Relaxed structures from a DFT study of PH3 adsorbed on bare MgO(100)

They can include metastable forms and reference structures, such as a clean host or a free molecule. Learned potentials proposed many of the starting structures, and made any amorphous part.

A slab (H3Mg48O48P), relaxed in r2SCAN+rVV10 with the first 32 atoms held:
100
Lattice="11.8655 0 0 0 11.8655 0 0 0 21" pbc="T T F"
O 1.464 1.476 5
O 4.431 1.476 5
O 7.397 1.476 5
O 10.364 1.476 5
Mg 2.948 2.96 5.04
Mg 5.915 2.96 5.04
Mg 8.881 2.96 5.04
Mg 11.847 2.96 5.04
O 1.464 4.442 5
O 4.431 4.442 5
O 7.397 4.442 5
O 10.364 4.442 5
Mg 2.948 5.926 5.04
Mg 5.915 5.926 5.04
Mg 8.881 5.926 5.04
Mg 11.847 5.926 5.04
O 1.464 7.408 5
O 4.431 7.408 5
O 7.397 7.408 5
O 10.364 7.408 5
Mg 2.948 8.892 5.04
Mg 5.915 8.892 5.04
Mg 8.881 8.892 5.04
Mg 11.847 8.892 5.04
O 1.464 10.375 5
O 4.431 10.375 5
O 7.397 10.375 5
O 10.364 10.375 5
Mg 2.948 11.859 5.04
Mg 5.915 11.859 5.04
Mg 8.881 11.859 5.04
Mg 11.847 11.859 5.04
Mg 1.465 1.477 7.119
Mg 4.432 1.476 7.119
Mg 7.4 1.472 7.124
Mg 10.36 1.472 7.124
O 2.947 2.959 7.121
O 5.913 2.961 7.119
O 8.882 2.961 7.12
O 11.847 2.96 7.12
Mg 1.465 4.443 7.119
Mg 4.431 4.443 7.119
Mg 7.397 4.443 7.119
Mg 10.364 4.443 7.119
O 2.948 5.926 7.12
O 5.914 5.926 7.12
O 8.881 5.925 7.12
O 11.847 5.925 7.121
Mg 1.465 7.409 7.119
Mg 4.431 7.409 7.119
Mg 7.397 7.41 7.12
Mg 10.364 7.409 7.119
O 2.948 8.892 7.12
O 5.913 8.891 7.119
O 8.881 8.89 7.12
O 11.848 8.891 7.119
Mg 1.465 10.374 7.118
Mg 4.432 10.375 7.119
Mg 7.4 10.378 7.124
Mg 10.36 10.378 7.124
O 2.947 11.859 7.12
O 5.913 11.858 7.12
O 8.881 11.859 7.13
O 11.848 11.859 7.12
O 1.465 1.476 9.243
O 4.429 1.476 9.241
O 7.39 1.485 9.235
O 10.374 1.486 9.247
Mg 2.949 2.959 9.2
Mg 5.913 2.959 9.197
Mg 8.877 2.962 9.192
Mg 11.85 2.963 9.197
O 1.465 4.443 9.242
O 4.431 4.443 9.241
O 7.397 4.444 9.241
O 10.363 4.443 9.243
Mg 2.948 5.926 9.2
Mg 5.915 5.926 9.2
Mg 8.88 5.927 9.199
Mg 11.847 5.926 9.2
O 1.465 7.409 9.241
O 4.431 7.409 9.241
O 7.398 7.407 9.241
O 10.364 7.407 9.241
Mg 2.949 8.892 9.2
Mg 5.915 8.892 9.199
Mg 8.881 8.892 9.199
Mg 11.847 8.891 9.197
O 1.466 10.375 9.241
O 4.43 10.375 9.241
O 7.391 10.368 9.237
O 10.373 10.367 9.235
Mg 2.949 11.858 9.199
Mg 5.914 11.858 9.199
Mg 11.85 11.855 9.192
Mg 8.873 11.851 9.257
P 9.422 0.525 12.019
H 10.814 0.443 12.266
H 9.347 1.917 12.273
H 9.057 0.155 13.343

A slab (H3Mg48O48P), relaxed in r2SCAN+rVV10 with the first 32 atoms held:
100
Lattice="11.8655 0 0 0 11.8655 0 0 0 21" pbc="T T F"
O 1.464 1.476 5
O 4.431 1.476 5
O 7.397 1.476 5
O 10.364 1.476 5
Mg 2.948 2.96 5.04
Mg 5.915 2.96 5.04
Mg 8.881 2.96 5.04
Mg 11.847 2.96 5.04
O 1.464 4.442 5
O 4.431 4.442 5
O 7.397 4.442 5
O 10.364 4.442 5
Mg 2.948 5.926 5.04
Mg 5.915 5.926 5.04
Mg 8.881 5.926 5.04
Mg 11.847 5.926 5.04
O 1.464 7.408 5
O 4.431 7.408 5
O 7.397 7.408 5
O 10.364 7.408 5
Mg 2.948 8.892 5.04
Mg 5.915 8.892 5.04
Mg 8.881 8.892 5.04
Mg 11.847 8.892 5.04
O 1.464 10.375 5
O 4.431 10.375 5
O 7.397 10.375 5
O 10.364 10.375 5
Mg 2.948 11.859 5.04
Mg 5.915 11.859 5.04
Mg 8.881 11.859 5.04
Mg 11.847 11.859 5.04
Mg 1.464 1.476 7.121
Mg 4.431 1.476 7.12
Mg 7.397 1.476 7.12
Mg 10.364 1.476 7.121
O 2.948 2.96 7.12
O 5.914 2.959 7.12
O 8.88 2.959 7.12
O 11.847 2.959 7.121
Mg 1.465 4.442 7.12
Mg 4.431 4.442 7.12
Mg 7.397 4.443 7.12
Mg 10.364 4.443 7.121
O 2.948 5.926 7.12
O 5.914 5.926 7.12
O 8.881 5.926 7.12
O 11.847 5.926 7.12
Mg 1.465 7.408 7.12
Mg 4.431 7.409 7.12
Mg 7.397 7.409 7.121
Mg 10.363 7.408 7.12
O 2.948 8.892 7.12
O 5.914 8.892 7.12
O 8.881 8.892 7.12
O 11.847 8.892 7.12
Mg 1.464 10.376 7.12
Mg 4.431 10.375 7.12
Mg 7.397 10.375 7.12
Mg 10.364 10.376 7.122
O 2.948 11.858 7.12
O 5.914 11.858 7.12
O 8.88 11.858 7.12
O 11.847 11.858 7.124
O 1.466 1.478 9.238
O 4.431 1.476 9.241
O 7.397 1.476 9.241
O 10.36 1.479 9.241
Mg 2.948 2.959 9.2
Mg 5.914 2.959 9.201
Mg 8.879 2.961 9.2
Mg 11.848 2.961 9.2
O 1.465 4.443 9.241
O 4.431 4.442 9.241
O 7.397 4.443 9.241
O 10.364 4.443 9.241
Mg 2.948 5.925 9.201
Mg 5.914 5.926 9.201
Mg 8.881 5.926 9.201
Mg 11.847 5.925 9.201
O 1.464 7.408 9.241
O 4.431 7.409 9.24
O 7.397 7.409 9.241
O 10.364 7.409 9.24
Mg 2.949 8.89 9.2
Mg 5.915 8.892 9.201
Mg 8.88 8.892 9.202
Mg 11.846 8.889 9.198
O 1.467 10.371 9.241
O 4.431 10.375 9.241
O 7.397 10.375 9.24
O 10.363 10.374 9.242
Mg 2.949 11.86 9.2
Mg 5.914 11.858 9.201
Mg 8.877 11.857 9.198
Mg 11.85 11.861 9.212
H 10.916 0.545 11.6
H 0.497 10.927 11.623
P 11.572 11.618 12.587
H 0.709 0.735 12.802

A slab (H3Mg48O48P), relaxed in r2SCAN+rVV10 with the first 32 atoms held:
100
Lattice="11.8655 0 0 0 11.8655 0 0 0 21" pbc="T T F"
O 1.464 1.476 5
O 4.431 1.476 5
O 7.397 1.476 5
O 10.364 1.476 5
Mg 2.948 2.96 5.04
Mg 5.915 2.96 5.04
Mg 8.881 2.96 5.04
Mg 11.847 2.96 5.04
O 1.464 4.442 5
O 4.431 4.442 5
O 7.397 4.442 5
O 10.364 4.442 5
Mg 2.948 5.926 5.04
Mg 5.915 5.926 5.04
Mg 8.881 5.926 5.04
Mg 11.847 5.926 5.04
O 1.464 7.408 5
O 4.431 7.408 5
O 7.397 7.408 5
O 10.364 7.408 5
Mg 2.948 8.892 5.04
Mg 5.915 8.892 5.04
Mg 8.881 8.892 5.04
Mg 11.847 8.892 5.04
O 1.464 10.375 5
O 4.431 10.375 5
O 7.397 10.375 5
O 10.364 10.375 5
Mg 2.948 11.859 5.04
Mg 5.915 11.859 5.04
Mg 8.881 11.859 5.04
Mg 11.847 11.859 5.04
Mg 1.462 1.472 7.124
Mg 4.431 1.476 7.119
Mg 7.397 1.476 7.119
Mg 10.368 1.472 7.124
O 2.949 2.961 7.119
O 5.915 2.96 7.12
O 8.88 2.96 7.119
O 11.846 2.96 7.12
Mg 1.465 4.443 7.119
Mg 4.431 4.443 7.119
Mg 7.397 4.443 7.119
Mg 10.364 4.443 7.119
O 2.948 5.926 7.12
O 5.914 5.926 7.12
O 8.88 5.925 7.12
O 11.847 5.925 7.12
Mg 1.465 7.409 7.119
Mg 4.431 7.409 7.119
Mg 7.397 7.409 7.119
Mg 10.364 7.409 7.119
O 2.949 8.891 7.119
O 5.914 8.892 7.12
O 8.879 8.891 7.118
O 11.847 8.89 7.119
Mg 1.461 10.378 7.124
Mg 4.43 10.375 7.119
Mg 7.397 10.374 7.119
Mg 10.368 10.378 7.124
O 2.95 11.858 7.119
O 5.915 11.858 7.12
O 8.88 11.859 7.12
O 11.846 11.859 7.13
O 1.474 1.485 9.236
O 4.433 1.476 9.241
O 7.396 1.476 9.242
O 10.353 1.486 9.245
Mg 2.949 2.959 9.196
Mg 5.913 2.959 9.199
Mg 8.878 2.962 9.196
Mg 11.849 2.962 9.193
O 1.464 4.444 9.241
O 4.431 4.443 9.241
O 7.397 4.443 9.241
O 10.364 4.444 9.242
Mg 2.948 5.926 9.199
Mg 5.914 5.926 9.199
Mg 8.881 5.926 9.199
Mg 11.847 5.927 9.198
O 1.464 7.407 9.241
O 4.431 7.409 9.241
O 7.397 7.409 9.241
O 10.364 7.407 9.241
Mg 2.948 8.892 9.197
Mg 5.914 8.892 9.199
Mg 8.88 8.891 9.196
Mg 11.847 8.892 9.196
O 1.472 10.368 9.236
O 4.433 10.375 9.241
O 7.396 10.375 9.241
O 10.355 10.366 9.236
Mg 2.948 11.858 9.196
Mg 5.913 11.858 9.198
Mg 8.878 11.856 9.193
Mg 11.852 11.853 9.26
P 11.498 0.346 12.061
H 10.167 0.212 12.527
H 11.641 1.681 12.514
H 0.215 11.639 13.221
